Relaxed structures from a DFT study of S substituting for Cu at the metastable form of the coincidence interface of Al-terminated θ-CuAl2(001) with Ta-terminated WC-type TaN(0001)

They can include metastable forms and reference structures, such as a clean host or a free molecule. Learned potentials proposed many of the starting structures, and made any amorphous part.

A slab (Al62Cu30N45STa60), relaxed in r2SCAN with the first 48 atoms held:
198
Lattice="6.0007 6.0007 0 -12.0015 6.0007 0 0 0 35.87" pbc="T T F"
N 1.967 2.003 13.746
N -9.244 5.205 13.701
N -1.64 5.608 13.749
N 5.959 5.995 13.748
N -4.458 6.418 13.737
N -7.236 7.208 13.728
N -5.248 9.198 13.729
N -0.849 2.811 13.8
N -3.647 3.6 13.75
N 3.955 4.006 13.758
N -6.449 4.395 13.77
N 1.171 4.793 13.791
N 3.167 6.791 13.792
N 0.359 7.603 13.777
N -2.434 8.411 13.771
Ta -2.058 4.021 15.233
Ta -4.83 4.807 15.187
Ta -7.667 5.622 15.172
Ta -0.032 5.969 15.22
Ta -10.415 6.375 15.155
Ta -2.847 6.792 15.186
Ta 1.994 7.993 15.224
Ta -8.406 8.381 15.191
Ta -3.663 9.628 15.174
Ta -6.42 10.367 15.196
Ta -1.217 1.165 15.271
Ta 0.796 3.179 15.269
Ta 2.786 5.175 15.32
Ta -5.641 7.603 15.251
Ta -0.816 8.777 15.311
Cu -6.507 4.689 17.241
Cu -2.725 8.471 17.238
Cu -9.609 7.434 17.337
Cu -5.468 11.582 17.341
Cu -2.266 2.542 17.418
Cu -0.575 4.23 17.422
Al -4.4 3.554 17.631
Al -8.997 4.958 17.6
Al -4.42 6.395 17.588
Al -1.588 6.365 17.612
Al 1.157 6.792 17.597
Al -7.696 9.639 17.56
Al -7.13 7.01 17.697
Al -5.054 9.099 17.7
Al 0.059 1.906 17.804
Al 1.781 4.058 17.799
Al 3.898 6.176 17.794
Al -0.806 8.773 18.719
S -0.093 0.058 4.716
Ta -1.285 1.246 6.492
Ta 0.766 3.22 6.518
Ta -2.051 4.014 6.521
Ta -4.845 4.805 6.509
Ta 2.742 5.196 6.52
Ta -7.637 5.602 6.51
Ta -0.039 6.001 6.513
Ta -10.4 6.413 6.48
Ta -2.845 6.802 6.508
Ta -5.641 7.598 6.51
Ta 1.949 8.012 6.521
Ta -8.434 8.396 6.517
Ta -0.84 8.806 6.509
Ta -3.624 9.586 6.51
Ta -6.452 10.362 6.481
N 5.954 6.008 7.936
N 1.958 2.008 7.982
N -0.846 2.814 7.991
N -3.645 3.606 7.991
N 3.954 4.004 7.984
N -6.441 4.401 7.985
N 1.161 4.801 7.985
N -9.237 5.2 7.976
N -1.642 5.607 7.989
N -4.44 6.402 7.984
N 3.148 6.807 7.992
N -7.241 7.202 7.983
N 0.354 7.604 7.99
N -2.444 8.406 7.979
N -5.239 9.198 7.977
Ta -1.24 1.2 9.407
Ta 0.762 3.198 9.415
Ta -2.037 3.998 9.418
Ta -4.837 4.797 9.409
Ta 2.765 5.2 9.416
Ta -7.637 5.598 9.402
Ta -0.036 5.999 9.417
Ta -10.442 6.4 9.388
Ta -2.836 6.798 9.408
Ta -5.637 7.598 9.403
Ta 1.963 7.999 9.419
Ta -8.438 8.399 9.407
Ta -0.836 8.797 9.412
Ta -3.638 9.6 9.398
Ta -6.439 10.403 9.391
N -9.243 5.202 10.847
N 1.956 2.005 10.858
N -0.84 2.801 10.877
N -3.64 3.599 10.873
N 3.958 4.007 10.862
N -6.44 4.397 10.864
N 1.162 4.801 10.879
N -1.638 5.602 10.871
N 5.955 6.005 10.852
N -4.44 6.402 10.861
N 3.162 6.801 10.879
N -7.24 7.203 10.856
N 0.36 7.601 10.876
N -2.437 8.402 10.863
N -5.243 9.204 10.852
Ta -1.239 1.2 12.335
Ta 0.761 3.2 12.336
Ta -2.037 3.998 12.326
Ta -4.84 4.797 12.313
Ta 2.763 5.199 12.339
Ta -7.637 5.597 12.296
Ta -0.034 5.999 12.33
Ta -10.442 6.402 12.29
Ta -2.836 6.801 12.312
Ta -5.639 7.6 12.305
Ta 1.962 7.996 12.331
Ta -8.439 8.402 12.305
Ta -0.837 8.798 12.334
Ta -3.637 9.599 12.296
Ta -6.441 10.401 12.303
Cu -3.442 1.896 19.331
Cu 0.051 5.397 19.342
Cu -8.826 8.339 19.337
Cu -6.379 10.782 19.327
Cu -5.913 5.19 19.434
Cu -3.214 7.878 19.438
Al -1.9 3.858 19.83
Al -10.27 6.231 19.875
Al -1.132 1.064 20.378
Al 0.894 3.106 20.393
Al -8.302 4.278 20.582
Al -7.069 7.121 20.636
Al -5.141 9.059 20.634
Al -5.161 3.086 20.737
Al -3.853 5.818 20.719
Al 1.931 6.03 20.723
Al -1.116 7.13 20.74
Al 3.784 4.189 20.751
Cu -3.072 2.156 21.666
Cu -0.182 5.066 21.693
Cu -9.165 8.028 21.685
Cu -6.064 11.138 21.691
Cu -6.138 5.119 21.795
Cu -3.148 8.116 21.8
Al -1.054 3.037 22.846
Al 0.834 1.136 22.881
Al 1.882 4.126 22.909
Al 3.871 6.084 22.915
Al -4.085 4.179 23.026
Al -8.19 6.049 22.995
Al -2.201 6.073 23.032
Al -5.176 7.139 22.983
Al 0.811 7.171 22.953
Al -7.078 9.065 22.982
Al -1.105 9.091 22.961
Al -4.089 10.174 22.99
Cu -3.104 2.119 24.061
Cu -0.151 5.108 24.098
Cu -9.165 8.113 24.107
Cu -6.127 5.124 24.219
Cu -3.15 8.122 24.198
Cu -6.117 11.135 24.153
Al 0.784 3.063 25.25
Al -2.206 4.182 25.244
Al 1.908 6.079 25.235
Al -1.072 1.185 25.261
Al -5.176 3.065 25.32
Al -8.157 4.156 25.279
Al 3.807 4.174 25.281
Al -10.078 6.065 25.347
Al -7.148 7.152 25.303
Al -1.083 7.204 25.335
Al -5.22 9.088 25.307
Al -4.1 6.088 25.393
Cu -3.125 2.132 26.518
Cu -0.193 5.144 26.546
Cu -9.15 8.147 26.59
Cu -3.222 8.177 26.608
Cu -6.179 5.133 26.731
Cu -6.131 11.094 26.675
Al 0.687 1.299 27.485
Al -3.971 4.144 27.535
Al 1.778 4.216 27.523
Al 3.747 6.134 27.504
Al 0.874 7.134 27.541
Al -1.139 3.133 27.571
Al -8.999 4.831 27.73
Al -2.093 6.151 27.704
Al -0.951 8.943 27.683
Al -7.684 9.576 27.939
Al -7.426 6.924 28.006
Al -4.714 6.655 28.086
Al -5.12 9.289 28.118
Al -2.977 8.367 29.291

A slab (Al62Cu30N45STa60), relaxed in r2SCAN with the first 48 atoms held:
198
Lattice="6.0007 6.0007 0 -12.0015 6.0007 0 0 0 35.87" pbc="T T F"
N 1.967 2.003 13.746
N -9.244 5.205 13.701
N -1.64 5.608 13.749
N 5.959 5.995 13.748
N -4.458 6.418 13.737
N -7.236 7.208 13.728
N -5.248 9.198 13.729
N -0.849 2.811 13.8
N -3.647 3.6 13.75
N 3.955 4.006 13.758
N -6.449 4.395 13.77
N 1.171 4.793 13.791
N 3.167 6.791 13.792
N 0.359 7.603 13.777
N -2.434 8.411 13.771
Ta -2.058 4.021 15.233
Ta -4.83 4.807 15.187
Ta -7.667 5.622 15.172
Ta -0.032 5.969 15.22
Ta -10.415 6.375 15.155
Ta -2.847 6.792 15.186
Ta 1.994 7.993 15.224
Ta -8.406 8.381 15.191
Ta -3.663 9.628 15.174
Ta -6.42 10.367 15.196
Ta -1.217 1.165 15.271
Ta 0.796 3.179 15.269
Ta 2.786 5.175 15.32
Ta -5.641 7.603 15.251
Ta -0.816 8.777 15.311
Cu -6.507 4.689 17.241
Cu -2.725 8.471 17.238
Cu -9.609 7.434 17.337
Cu -5.468 11.582 17.341
Cu -2.266 2.542 17.418
Cu -0.575 4.23 17.422
Al -4.4 3.554 17.631
Al -8.997 4.958 17.6
Al -4.42 6.395 17.588
Al -1.588 6.365 17.612
Al 1.157 6.792 17.597
Al -7.696 9.639 17.56
Al -7.13 7.01 17.697
Al -5.054 9.099 17.7
Al 0.059 1.906 17.804
Al 1.781 4.058 17.799
Al 3.898 6.176 17.794
Al -0.806 8.773 18.719
Ta -1.244 1.205 6.514
Ta 0.756 3.206 6.514
Ta -2.041 4.003 6.514
Ta -4.841 4.802 6.507
Ta 2.757 5.206 6.514
Ta -7.642 5.603 6.5
Ta -0.041 6.003 6.515
Ta -10.445 6.406 6.503
Ta -2.84 6.802 6.507
Ta -5.642 7.604 6.5
Ta 1.959 8.003 6.515
Ta -8.445 8.406 6.504
Ta -0.84 8.802 6.508
Ta -3.642 9.604 6.5
Ta -6.445 10.406 6.504
N 1.955 2.007 7.98
N -0.843 2.805 7.99
N -3.642 3.603 7.987
N 3.955 4.007 7.981
N -6.442 4.402 7.979
N 1.157 4.805 7.99
N -9.245 5.205 7.973
N -1.641 5.603 7.987
N 5.955 6.007 7.98
N -4.442 6.403 7.978
N 3.157 6.805 7.991
N -7.245 7.206 7.973
N 0.359 7.604 7.988
N -2.441 8.404 7.979
N -5.245 9.206 7.974
Ta -1.239 1.199 9.416
Ta 0.762 3.2 9.416
Ta -2.037 3.998 9.415
Ta -4.837 4.797 9.406
Ta 2.762 5.2 9.417
Ta -7.637 5.598 9.396
Ta -0.036 5.998 9.416
Ta -10.44 6.4 9.399
Ta -2.836 6.798 9.406
Ta -5.637 7.599 9.397
Ta 1.964 7.998 9.416
Ta -8.439 8.401 9.401
Ta -0.836 8.798 9.41
Ta -3.637 9.599 9.396
Ta -6.439 10.401 9.402
N -9.241 5.202 10.846
N 1.957 2.007 10.859
N -0.841 2.802 10.879
N -3.64 3.599 10.87
N 3.957 4.005 10.863
N -6.441 4.398 10.861
N 1.161 4.802 10.88
N -1.638 5.602 10.87
N 5.955 6.005 10.86
N -4.441 6.402 10.858
N 3.16 6.801 10.881
N -7.241 7.203 10.851
N 0.36 7.602 10.876
N -2.436 8.402 10.862
N -5.242 9.202 10.851
Ta -1.239 1.201 12.338
Ta 0.761 3.2 12.337
Ta -2.037 3.999 12.325
Ta -4.84 4.797 12.311
Ta 2.763 5.2 12.34
Ta -7.637 5.597 12.295
Ta -0.035 6 12.329
Ta -10.441 6.402 12.293
Ta -2.837 6.801 12.311
Ta -5.639 7.6 12.303
Ta 1.962 7.997 12.33
Ta -8.439 8.402 12.305
Ta -0.837 8.799 12.333
Ta -3.636 9.598 12.295
Ta -6.441 10.401 12.306
Cu -3.445 1.915 19.348
Cu -8.823 8.34 19.327
Cu -6.392 10.779 19.317
Cu -5.938 5.174 19.441
Cu 0.04 5.394 19.352
Cu -3.214 7.883 19.432
Al -1.919 3.875 19.83
Al -10.281 6.23 19.874
Al -1.163 1.07 20.377
Al 0.87 3.107 20.39
Al -8.32 4.282 20.586
Al -7.074 7.11 20.643
Al -5.154 9.032 20.617
Al 3.738 4.211 20.725
Al -3.887 5.834 20.714
Al -5.182 3.079 20.76
Al 1.888 6.063 20.751
Al -1.126 7.125 20.752
Cu -3.106 2.165 21.713
Cu -0.208 5.056 21.715
Cu -9.185 8.025 21.656
Cu -6.082 11.129 21.656
Cu -6.146 5.101 21.811
Cu -3.154 8.107 21.789
Al 0.807 1.137 22.824
Al -1.1 3.051 22.892
Al 1.851 4.113 22.908
Al 3.822 6.073 22.901
Al -7.105 9.04 22.926
Al -8.193 6.035 22.985
Al -2.211 6.059 23.044
Al -5.187 7.122 22.98
Al 0.787 7.144 23.019
Al -1.127 9.078 23.003
Al -4.093 10.146 22.965
Al -4.112 4.173 23.068
Cu -3.145 2.095 24.127
Cu -9.174 8.095 24.063
Cu -6.155 11.103 24.06
Cu -6.175 5.1 24.247
Cu -0.172 5.083 24.154
Cu -3.18 8.093 24.188
Al -1.082 1.151 25.219
Al 0.781 3.018 25.235
Al -10.111 6.045 25.222
Al -2.237 4.145 25.339
Al 3.795 4.125 25.292
Al 1.91 6.01 25.34
Al -7.147 7.141 25.343
Al -5.242 9.055 25.297
Al -5.228 3.055 25.363
Al -8.232 4.145 25.383
Al -4.151 6.033 25.425
Al -1.138 7.148 25.38
Cu -9.167 8.095 26.516
Cu -6.161 11.104 26.483
Cu -3.147 2.048 26.589
Cu -0.185 5.083 26.643
Cu -3.222 8.101 26.592
Cu -6.182 5.158 26.773
Al 0.857 1.073 27.544
Al -1.012 2.926 27.508
Al -8.42 5.964 27.523
Al 0.687 7.2 27.513
Al 1.778 4.022 27.556
Al -2.304 5.915 27.581
Al 3.989 6.186 27.587
Al -5.511 7.468 27.657
Al -1.156 9.084 27.75
Al -4.31 3.771 27.825
Al -7.341 9.316 27.764
Al -4.322 10.098 27.782
S 3.245 4.72 29.183
Al -3.193 8.08 29.167
Al -4.354 5.753 29.39

A slab (Al62Cu31N45Ta60), relaxed in r2SCAN with the first 48 atoms held:
198
Lattice="6.0007 6.0007 0 -12.0015 6.0007 0 0 0 35.87" pbc="T T F"
N 1.967 2.003 13.746
N -9.244 5.205 13.701
N -1.64 5.608 13.749
N 5.959 5.995 13.748
N -4.458 6.418 13.737
N -7.236 7.208 13.728
N -5.248 9.198 13.729
N -0.849 2.811 13.8
N -3.647 3.6 13.75
N 3.955 4.006 13.758
N -6.449 4.395 13.77
N 1.171 4.793 13.791
N 3.167 6.791 13.792
N 0.359 7.603 13.777
N -2.434 8.411 13.771
Ta -2.058 4.021 15.233
Ta -4.83 4.807 15.187
Ta -7.667 5.622 15.172
Ta -0.032 5.969 15.22
Ta -10.415 6.375 15.155
Ta -2.847 6.792 15.186
Ta 1.994 7.993 15.224
Ta -8.406 8.381 15.191
Ta -3.663 9.628 15.174
Ta -6.42 10.367 15.196
Ta -1.217 1.165 15.271
Ta 0.796 3.179 15.269
Ta 2.786 5.175 15.32
Ta -5.641 7.603 15.251
Ta -0.816 8.777 15.311
Cu -6.507 4.689 17.241
Cu -2.725 8.471 17.238
Cu -9.609 7.434 17.337
Cu -5.468 11.582 17.341
Cu -2.266 2.542 17.418
Cu -0.575 4.23 17.422
Al -4.4 3.554 17.631
Al -8.997 4.958 17.6
Al -4.42 6.395 17.588
Al -1.588 6.365 17.612
Al 1.157 6.792 17.597
Al -7.696 9.639 17.56
Al -7.13 7.01 17.697
Al -5.054 9.099 17.7
Al 0.059 1.906 17.804
Al 1.781 4.058 17.799
Al 3.898 6.176 17.794
Al -0.806 8.773 18.719
Ta -1.244 1.205 6.514
Ta 0.756 3.206 6.514
Ta -2.042 4.003 6.514
Ta -4.841 4.802 6.507
Ta 2.757 5.206 6.515
Ta -7.642 5.603 6.5
Ta -0.041 6.003 6.515
Ta -10.445 6.406 6.503
Ta -2.84 6.802 6.507
Ta -5.642 7.604 6.5
Ta 1.959 8.003 6.515
Ta -8.445 8.406 6.504
Ta -0.84 8.802 6.508
Ta -3.642 9.604 6.5
Ta -6.445 10.406 6.504
N 1.955 2.007 7.98
N -0.843 2.805 7.99
N -3.642 3.603 7.987
N 3.955 4.007 7.981
N -6.442 4.402 7.979
N 1.157 4.805 7.99
N -9.245 5.205 7.973
N -1.641 5.603 7.987
N 5.955 6.007 7.98
N -4.442 6.403 7.978
N 3.157 6.805 7.991
N -7.245 7.206 7.974
N 0.359 7.604 7.988
N -2.441 8.404 7.979
N -5.245 9.206 7.974
Ta -1.239 1.199 9.416
Ta 0.762 3.2 9.416
Ta -2.037 3.998 9.415
Ta -4.837 4.797 9.405
Ta 2.762 5.2 9.417
Ta -7.637 5.598 9.396
Ta -0.036 5.998 9.416
Ta -10.44 6.4 9.399
Ta -2.836 6.798 9.405
Ta -5.637 7.599 9.397
Ta 1.964 7.998 9.416
Ta -8.439 8.401 9.401
Ta -0.836 8.798 9.409
Ta -3.637 9.599 9.396
Ta -6.439 10.401 9.402
N -9.241 5.202 10.846
N 1.957 2.007 10.859
N -0.841 2.802 10.879
N -3.64 3.599 10.87
N 3.957 4.005 10.863
N -6.441 4.398 10.861
N 1.161 4.802 10.88
N -1.638 5.602 10.87
N 5.955 6.005 10.86
N -4.441 6.402 10.858
N 3.16 6.801 10.881
N -7.241 7.203 10.851
N 0.36 7.602 10.876
N -2.436 8.402 10.862
N -5.242 9.202 10.852
Ta -1.239 1.201 12.338
Ta 0.761 3.2 12.337
Ta -2.038 3.999 12.325
Ta -4.84 4.797 12.311
Ta 2.763 5.2 12.34
Ta -7.637 5.597 12.295
Ta -0.035 6 12.329
Ta -10.441 6.402 12.293
Ta -2.836 6.801 12.311
Ta -5.639 7.6 12.303
Ta 1.962 7.997 12.33
Ta -8.439 8.402 12.305
Ta -0.837 8.799 12.333
Ta -3.636 9.598 12.295
Ta -6.441 10.4 12.306
Cu -3.439 1.906 19.344
Cu 0.046 5.404 19.346
Cu -8.824 8.347 19.325
Cu -6.384 10.784 19.326
Cu -5.92 5.179 19.44
Cu -3.219 7.875 19.44
Al -1.89 3.85 19.818
Al -10.277 6.235 19.877
Al -1.146 1.052 20.387
Al 0.9 3.114 20.382
Al -8.324 4.265 20.581
Al -7.077 7.117 20.638
Al -5.164 9.04 20.632
Al -3.868 5.816 20.738
Al 1.926 6.039 20.729
Al -5.169 3.079 20.753
Al 3.781 4.182 20.757
Al -1.127 7.128 20.757
Cu -3.085 2.151 21.698
Cu -0.181 5.057 21.698
Cu -9.182 8.015 21.664
Cu -6.069 11.122 21.695
Cu -6.149 5.106 21.804
Cu -3.168 8.099 21.802
Al 0.806 1.136 22.851
Al -1.072 3.047 22.884
Al 1.895 4.116 22.905
Al 3.869 6.069 22.93
Al -8.213 6.03 22.958
Al -5.185 7.114 23.02
Al 0.823 7.162 22.983
Al -7.085 9.042 22.985
Al -1.124 9.074 22.986
Al -4.105 10.135 22.997
Al -4.096 4.17 23.065
Al -2.205 6.05 23.054
Cu -3.103 2.117 24.104
Cu -0.136 5.093 24.102
Cu -9.169 8.105 24.096
Cu -6.168 5.08 24.225
Cu -3.16 8.094 24.206
Cu -6.136 11.101 24.174
Al -1.065 1.171 25.235
Al 0.82 3.053 25.225
Al 1.981 6.033 25.239
Al -10.108 6.092 25.177
Al -8.219 4.115 25.332
Al 3.858 4.094 25.321
Al -7.186 7.107 25.252
Al -1.056 7.181 25.305
Al -5.23 9.055 25.347
Al -5.166 3.065 25.374
Al -2.127 4.104 25.358
Al -4.094 5.976 25.371
Cu -3.091 2.096 26.588
Cu -0.075 5.057 26.552
Cu -3.278 8.044 26.631
Cu -6.271 5.091 26.734
Cu -9.2 7.998 26.662
Cu -5.893 11.175 26.776
Al 0.419 1.605 27.488
Al 1.979 4.17 27.531
Al -2.054 6.059 27.532
Al 3.893 6.052 27.54
Al 0.869 7.088 27.522
Al -9.27 5.331 27.567
Al -1.11 8.913 27.71
Cu -7.551 9.598 27.746
Al -4.367 3.758 27.929
Al -7.268 7.158 27.951
Al -1.495 3.462 28.078
Al -4.719 6.418 28.092
Al -5.072 9.19 28.156
Al -2.963 7.937 29.378
Al -3 5.121 29.797

A slab (Al62Cu30N45STa60), relaxed in r2SCAN with the first 48 atoms held:
198
Lattice="6.0007 6.0007 0 -12.0015 6.0007 0 0 0 35.87" pbc="T T F"
N 1.967 2.003 13.746
N -9.244 5.205 13.701
N -1.64 5.608 13.749
N 5.959 5.995 13.748
N -4.458 6.418 13.737
N -7.236 7.208 13.728
N -5.248 9.198 13.729
N -0.849 2.811 13.8
N -3.647 3.6 13.75
N 3.955 4.006 13.758
N -6.449 4.395 13.77
N 1.171 4.793 13.791
N 3.167 6.791 13.792
N 0.359 7.603 13.777
N -2.434 8.411 13.771
Ta -2.058 4.021 15.233
Ta -4.83 4.807 15.187
Ta -7.667 5.622 15.172
Ta -0.032 5.969 15.22
Ta -10.415 6.375 15.155
Ta -2.847 6.792 15.186
Ta 1.994 7.993 15.224
Ta -8.406 8.381 15.191
Ta -3.663 9.628 15.174
Ta -6.42 10.367 15.196
Ta -1.217 1.165 15.271
Ta 0.796 3.179 15.269
Ta 2.786 5.175 15.32
Ta -5.641 7.603 15.251
Ta -0.816 8.777 15.311
Cu -6.507 4.689 17.241
Cu -2.725 8.471 17.238
Cu -9.609 7.434 17.337
Cu -5.468 11.582 17.341
Cu -2.266 2.542 17.418
Cu -0.575 4.23 17.422
Al -4.4 3.554 17.631
Al -8.997 4.958 17.6
Al -4.42 6.395 17.588
Al -1.588 6.365 17.612
Al 1.157 6.792 17.597
Al -7.696 9.639 17.56
Al -7.13 7.01 17.697
Al -5.054 9.099 17.7
Al 0.059 1.906 17.804
Al 1.781 4.058 17.799
Al 3.898 6.176 17.794
Al -0.806 8.773 18.719
Ta -1.244 1.205 6.514
Ta 0.756 3.206 6.514
Ta -2.042 4.003 6.514
Ta -4.841 4.802 6.507
Ta 2.756 5.206 6.514
Ta -7.642 5.603 6.5
Ta -0.041 6.003 6.515
Ta -10.445 6.406 6.503
Ta -2.84 6.802 6.507
Ta -5.642 7.604 6.5
Ta 1.959 8.003 6.515
Ta -8.445 8.406 6.504
Ta -0.84 8.802 6.508
Ta -3.642 9.604 6.5
Ta -6.445 10.406 6.504
N 1.955 2.007 7.98
N -0.843 2.804 7.99
N -3.642 3.603 7.987
N 3.955 4.007 7.981
N -6.442 4.402 7.979
N 1.157 4.805 7.99
N -9.245 5.205 7.973
N -1.641 5.603 7.987
N 5.955 6.007 7.98
N -4.442 6.403 7.978
N 3.157 6.805 7.99
N -7.245 7.206 7.973
N 0.358 7.604 7.988
N -2.441 8.404 7.979
N -5.245 9.206 7.974
Ta -1.239 1.199 9.416
Ta 0.762 3.2 9.416
Ta -2.037 3.998 9.415
Ta -4.837 4.797 9.405
Ta 2.762 5.2 9.417
Ta -7.637 5.598 9.396
Ta -0.036 5.998 9.416
Ta -10.44 6.4 9.399
Ta -2.836 6.798 9.405
Ta -5.638 7.599 9.397
Ta 1.964 7.998 9.416
Ta -8.439 8.401 9.401
Ta -0.836 8.798 9.409
Ta -3.637 9.599 9.396
Ta -6.439 10.401 9.402
N -9.241 5.202 10.846
N 1.957 2.007 10.859
N -0.841 2.802 10.879
N -3.64 3.599 10.87
N 3.957 4.005 10.863
N -6.441 4.398 10.861
N 1.161 4.802 10.88
N -1.638 5.602 10.87
N 5.955 6.005 10.86
N -4.441 6.402 10.858
N 3.16 6.801 10.881
N -7.241 7.203 10.851
N 0.36 7.602 10.875
N -2.436 8.402 10.861
N -5.242 9.202 10.851
Ta -1.239 1.201 12.338
Ta 0.761 3.2 12.336
Ta -2.038 3.999 12.325
Ta -4.84 4.798 12.311
Ta 2.763 5.199 12.34
Ta -7.637 5.597 12.295
Ta -0.035 6 12.329
Ta -10.441 6.402 12.293
Ta -2.837 6.801 12.311
Ta -5.639 7.6 12.303
Ta 1.962 7.997 12.33
Ta -8.439 8.402 12.305
Ta -0.837 8.799 12.333
Ta -3.636 9.598 12.295
Ta -6.441 10.4 12.306
Cu -3.445 1.9 19.332
Cu -8.822 8.333 19.34
Cu -6.391 10.769 19.309
Cu -5.938 5.185 19.45
Cu 0.032 5.391 19.356
Cu -3.194 7.884 19.441
Al -1.922 3.867 19.843
Al -10.26 6.218 19.894
Al -1.138 1.069 20.348
Al 0.896 3.111 20.39
Al -8.287 4.278 20.601
Al -5.119 9.058 20.62
Al -5.151 3.089 20.745
Al 3.756 4.207 20.735
Al -3.861 5.834 20.706
Al 1.904 6.05 20.733
Al -7.051 7.12 20.657
Al -1.106 7.133 20.756
Cu -6.054 11.161 21.638
Cu -3.059 2.153 21.671
Cu -0.176 5.063 21.731
Cu -9.157 8.032 21.688
Cu -6.115 5.107 21.832
Cu -3.131 8.102 21.808
Al 0.835 1.157 22.881
Al -1.052 3.038 22.89
Al 1.893 4.11 22.936
Al 3.875 6.08 22.898
Al -7.034 9.015 22.893
Al -4.034 10.197 22.915
Al -4.056 4.173 23.021
Al -8.142 6.037 23.019
Al -2.188 6.048 23.039
Al -5.136 7.091 22.999
Al 0.797 7.181 22.981
Al -1.107 9.118 23.011
Cu -6.113 11.105 24.044
Cu -3.083 2.089 24.078
Cu -9.099 8.093 24.105
Cu -0.132 5.105 24.169
Cu -3.108 8.112 24.206
Cu -6.115 5.101 24.308
Al -5.171 9.062 25.108
Al -5.114 3.05 25.233
Al 3.862 4.121 25.202
Al -2.159 4.161 25.225
Al -10.068 6.041 25.192
Al 1.94 6.033 25.179
Al -1.034 1.116 25.253
Al 0.813 3.046 25.274
Al -1.077 7.16 25.302
Al -7.101 7.097 25.381
Al -8.092 4.172 25.491
Al -4.152 6.053 25.497
Cu -6.071 10.939 26.511
Cu -3.151 1.961 26.581
Cu -3.214 8.14 26.573
Cu -9.114 8.153 26.587
Cu -0.033 5.197 26.768
Al -1.071 2.937 27.489
Al -3.674 4.098 27.456
Al 0.391 7.758 27.505
Al -11.019 6.896 27.624
Al -5.907 8.438 27.559
Al -3.986 10.3 27.634
Al -8.218 6.177 27.7
Cu 4.535 6.504 27.703
Al -2.134 6.285 27.774
Al 2.207 5.97 27.928
Al -7.941 10.047 27.941
Al 1.417 3.513 27.961
Al -1.513 9.315 28.305
Al -4.917 6.12 28.377
Al -3.644 8.164 29.241
S -6.862 5.334 29.364
